Relaxed structures: I4/mmm ZrH2(101) on Fm-3m TiN(100)

8 cells of ZrH2(101) on 9 of TiN(100), with [1-1-1] along [01-3]; the film is strained by +1.1% and +0.4% in the plane and −0.5% along its normal. The learned potential PET-MAD placed the film on the substrate, for up to three pairs of terminations. DFT then relaxed up to 6 Å on each side of the interface, with the rest of the substrate held and the rest of the film rigid, and the same atoms of each slab alone.

The interface (64 H, 54 N, 54 Ti and 32 Zr atoms), relaxed in r2SCAN+rVV10:
204
Lattice="2.9929 5.9858 0 -11.9716 2.9929 0 0 0 35.84" pbc="T T F"
N -11.97 2.992 6.851
N -8.977 2.993 6.851
N -5.984 2.993 6.851
N -2.991 2.993 6.851
N 0.001 2.993 6.851
N -8.977 5.985 6.851
N -5.984 5.985 6.851
N -2.991 5.985 6.851
N 0.001 5.985 6.851
Ti -4.489 1.494 7.033
Ti -1.496 1.494 7.033
Ti -10.475 4.487 7.033
Ti -7.482 4.487 7.033
Ti -4.489 4.487 7.033
Ti -1.496 4.487 7.033
Ti 1.496 4.487 7.033
Ti -7.482 7.48 7.033
Ti -4.489 7.48 7.033
N -4.49 1.495 9.014
N -1.497 1.495 9.014
Ti -8.981 2.991 9.034
Ti -5.988 2.991 9.034
Ti -2.995 2.991 9.034
Ti -0.002 2.991 9.034
N -10.475 4.488 9.014
N -7.482 4.488 9.014
N -4.49 4.488 9.014
N -1.497 4.488 9.014
N 1.496 4.488 9.014
Ti -8.981 5.984 9.034
Ti -5.988 5.984 9.034
Ti -2.995 5.984 9.034
Ti -0.002 5.984 9.034
Ti 2.991 5.984 9.034
N -7.482 7.481 9.014
N -4.49 7.481 9.014
Ti -4.492 1.496 11.114
Ti -1.499 1.496 11.114
N -8.979 2.992 11.143
N -5.986 2.992 11.143
N -2.993 2.992 11.143
N 0 2.992 11.143
Ti -10.478 4.489 11.114
Ti -7.485 4.489 11.114
Ti -4.492 4.489 11.114
Ti -1.499 4.489 11.114
Ti 1.494 4.489 11.114
N -8.979 5.984 11.143
N -5.986 5.984 11.143
N -2.993 5.984 11.143
N 0 5.984 11.143
N 2.992 5.984 11.143
Ti -7.485 7.482 11.114
Ti -4.492 7.482 11.114
N -4.488 1.495 13.217
N -1.499 1.499 13.228
N -10.482 4.493 13.232
N -7.486 4.492 13.231
N -4.487 4.49 13.232
N -1.494 4.488 13.238
N 1.495 4.487 13.238
N -7.483 7.481 13.221
N -4.49 7.481 13.207
Ti 0.001 0.006 13.265
Ti -8.978 3.004 13.254
Ti -5.983 2.999 13.253
Ti -2.996 2.994 13.26
Ti -0.01 2.994 13.258
Ti -8.991 5.985 13.259
Ti -5.99 5.98 13.256
Ti -2.985 5.979 13.255
Ti 0.007 5.987 13.261
Ti -4.504 1.501 15.33
Ti -1.527 1.495 15.35
N -8.983 2.992 15.338
N -5.988 2.994 15.347
N -5.98 5.985 15.339
N -2.992 5.983 15.341
Ti -7.468 7.48 15.337
Ti -4.486 7.484 15.322
N -2.99 2.996 15.372
N 0.004 2.994 15.374
Ti -10.502 4.49 15.363
Ti -7.493 4.486 15.365
Ti -4.485 4.484 15.369
Ti -1.476 4.485 15.385
Ti 1.523 4.486 15.376
N -8.971 5.984 15.354
N -0.005 5.98 15.354
N 2.988 5.983 15.358
N -4.544 1.498 17.434
Ti -11.96 3 17.379
Ti -9.005 3.001 17.362
Ti -6.022 2.996 17.379
Ti -3.038 2.993 17.423
Ti -0.037 2.974 17.44
Ti -8.982 5.966 17.402
Ti -5.955 5.981 17.371
Ti -2.95 5.989 17.372
Ti 0.051 5.974 17.389
N -4.485 7.485 17.388
N -1.562 1.494 17.492
N -10.526 4.482 17.534
N -1.448 4.504 17.541
N 1.575 4.488 17.513
N -7.41 7.473 17.466
N -7.504 4.482 17.552
N -4.473 4.5 17.552
H -9.288 5.651 19.333
H -6.042 5.685 19.324
H -2.788 5.722 19.326
H 0.493 5.676 19.331
H -0.607 2.641 19.364
H -8.074 8.558 19.437
H -4.007 2.586 19.462
H -7.512 2.499 19.551
Zr -7.644 4.46 19.846
Zr -10.92 4.511 19.892
Zr -4.368 4.532 19.864
Zr -1.108 4.55 19.866
Zr 2.193 4.559 19.9
Zr -2.26 1.592 19.972
Zr -6.321 7.579 20.031
Zr -5.702 1.621 20.106
H -7.973 6.513 20.631
H -0.679 0.519 20.662
H -9.314 3.527 20.695
H -2.663 3.532 20.683
H 0.634 3.51 20.656
H -5.974 3.553 20.712
H -1.051 6.533 20.657
H -4.516 6.557 20.652
H -2.549 1.498 22.042
H -11.156 4.48 22.021
H -7.8 4.484 22.02
H -4.443 4.504 22.032
H -1.089 4.491 22.019
H -9.703 7.475 22.012
H -5.942 1.509 22.106
H -6.32 7.481 22.067
Zr -0.863 0.474 22.723
Zr -9.465 3.472 22.74
Zr -2.742 3.469 22.727
Zr 0.613 3.457 22.706
Zr -7.996 6.448 22.714
Zr -4.613 6.455 22.747
Zr -1.228 6.457 22.74
Zr -6.095 3.485 22.757
H -7.799 2.432 23.409
H -4.431 2.428 23.415
H -1.074 2.426 23.399
H -9.685 5.428 23.39
H -6.317 5.439 23.395
H -2.935 5.426 23.4
H 0.436 5.415 23.392
H -8.178 8.408 23.395
H -1.112 0.332 24.79
H -9.716 3.325 24.79
H -6.349 3.325 24.79
H -2.982 3.325 24.79
H 0.385 3.325 24.79
H -8.22 6.317 24.79
H -4.853 6.317 24.79
H -1.486 6.317 24.79
Zr -8.03 2.295 25.457
Zr -4.662 2.295 25.457
Zr -1.295 2.295 25.457
Zr -9.9 5.288 25.457
Zr -6.533 5.288 25.457
Zr -3.166 5.288 25.457
Zr 0.201 5.288 25.457
Zr -8.404 8.281 25.457
H -2.985 1.258 26.199
H 0.382 1.258 26.199
H -8.222 4.251 26.199
H -4.856 4.251 26.199
H -1.488 4.251 26.199
H 1.879 4.251 26.199
H -6.726 7.244 26.199
H -3.359 7.244 26.199
H -8.243 2.157 27.582
H -4.876 2.157 27.582
H -1.509 2.157 27.582
H -10.114 5.149 27.582
H -6.747 5.149 27.582
H -3.38 5.149 27.582
H -0.012 5.149 27.582
H -8.617 8.142 27.582
Zr -3.2 1.119 28.223
Zr 0.167 1.119 28.223
Zr -8.438 4.112 28.223
Zr -5.071 4.112 28.223
Zr -1.704 4.112 28.223
Zr 1.663 4.112 28.223
Zr -6.941 7.105 28.223
Zr -3.574 7.105 28.223
H -10.083 3.106 29.066
H -6.716 3.106 29.066
H -3.349 3.106 29.066
H 0.018 3.106 29.066
H -8.587 6.099 29.066
H -5.22 6.099 29.066
H -1.853 6.099 29.066
H 1.514 6.099 29.066

The strained slab of I4/mmm ZrH2(101) alone (64 H and 32 Zr atoms), relaxed in r2SCAN+rVV10:
96
Lattice="2.9929 5.9858 0 -11.9716 2.9929 0 0 0 23.04" pbc="T T F"
H -10.572 2.759 6.597
H -7.205 2.759 6.597
H -3.838 2.76 6.598
H -0.471 2.759 6.597
H -9.076 5.752 6.597
H -5.709 5.752 6.597
H -2.341 5.752 6.598
H 1.026 5.752 6.597
Zr -5.481 1.753 7.443
Zr -2.114 1.753 7.444
Zr -10.719 4.745 7.443
Zr -7.352 4.745 7.443
Zr -3.985 4.746 7.444
Zr -0.617 4.746 7.444
Zr -9.222 7.738 7.443
Zr -5.856 7.738 7.443
H -0.445 0.714 8.047
H -9.05 3.707 8.047
H -5.683 3.707 8.047
H -2.316 3.707 8.047
H 1.051 3.707 8.047
H -7.553 6.7 8.047
H -4.186 6.7 8.047
H -0.819 6.7 8.047
H -5.732 1.621 9.444
H -2.365 1.621 9.444
H -10.97 4.614 9.444
H -7.603 4.614 9.444
H -4.236 4.614 9.444
H -0.869 4.614 9.444
H -9.473 7.607 9.444
H -6.106 7.607 9.444
Zr -0.706 0.576 10.16
Zr -9.31 3.57 10.16
Zr -5.943 3.57 10.16
Zr -2.576 3.57 10.16
Zr 0.791 3.569 10.16
Zr -7.814 6.562 10.16
Zr -4.447 6.563 10.16
Zr -1.08 6.562 10.16
H -7.636 2.534 10.826
H -4.269 2.534 10.826
H -0.902 2.534 10.826
H -9.507 5.527 10.826
H -6.14 5.527 10.826
H -2.773 5.527 10.826
H 0.594 5.527 10.826
H -8.01 8.52 10.826
H -0.971 0.432 12.205
H -9.576 3.425 12.205
H -6.209 3.425 12.205
H -2.842 3.425 12.205
H 0.525 3.425 12.205
H -8.079 6.418 12.205
H -4.712 6.418 12.205
H -1.345 6.418 12.205
Zr -7.889 2.396 12.871
Zr -4.522 2.396 12.871
Zr -1.155 2.396 12.871
Zr -9.76 5.389 12.871
Zr -6.393 5.389 12.871
Zr -3.026 5.389 12.871
Zr 0.341 5.389 12.871
Zr -8.263 8.382 12.871
H -2.845 1.358 13.613
H 0.522 1.358 13.613
H -8.082 4.351 13.613
H -4.715 4.351 13.613
H -1.348 4.351 13.613
H 2.019 4.351 13.613
H -6.586 7.344 13.613
H -3.219 7.344 13.613
H -8.103 2.257 14.996
H -4.736 2.257 14.996
H -1.369 2.257 14.996
H -9.973 5.25 14.996
H -6.606 5.25 14.996
H -3.239 5.25 14.996
H 0.128 5.25 14.996
H -8.477 8.243 14.996
Zr -3.06 1.219 15.638
Zr 0.307 1.22 15.638
Zr -8.298 4.212 15.638
Zr -4.931 4.212 15.638
Zr -1.564 4.212 15.638
Zr 1.803 4.212 15.638
Zr -6.801 7.205 15.638
Zr -3.434 7.205 15.638
H -9.943 3.207 16.481
H -6.576 3.207 16.481
H -3.209 3.206 16.481
H 0.158 3.207 16.481
H -8.447 6.199 16.481
H -5.079 6.199 16.481
H -1.712 6.199 16.481
H 1.655 6.199 16.481
